Relaxed crystal structures

Cu2PdTe6 (P21/c), relaxed in r2SCAN+rVV10:
{"group": "P2_1/c", "cell": {"a": 9.36, "b": 6.602, "c": 14.796, "beta": 108.44}, "sites": [["Pd", "2a", 0, 0, 0], ["Pd", "2b", 0.5, 0, 0], ["Cu", "4e", 0.6645, 0.0023, 0.3327], ["Cu", "4e", 0.1617, 0.0086, 0.3307], ["Te", "4e", 0.1273, 0.3828, 0.2499], ["Te", "4e", 0.7918, 0.3707, 0.585], ["Te", "4e", 0.4561, 0.3755, 0.9174], ["Te", "4e", 0.5433, 0.6249, 0.3345], ["Te", "4e", 0.2086, 0.6223, 0.6663], ["Te", "4e", 0.8771, 0.6256, -0.0013]]}
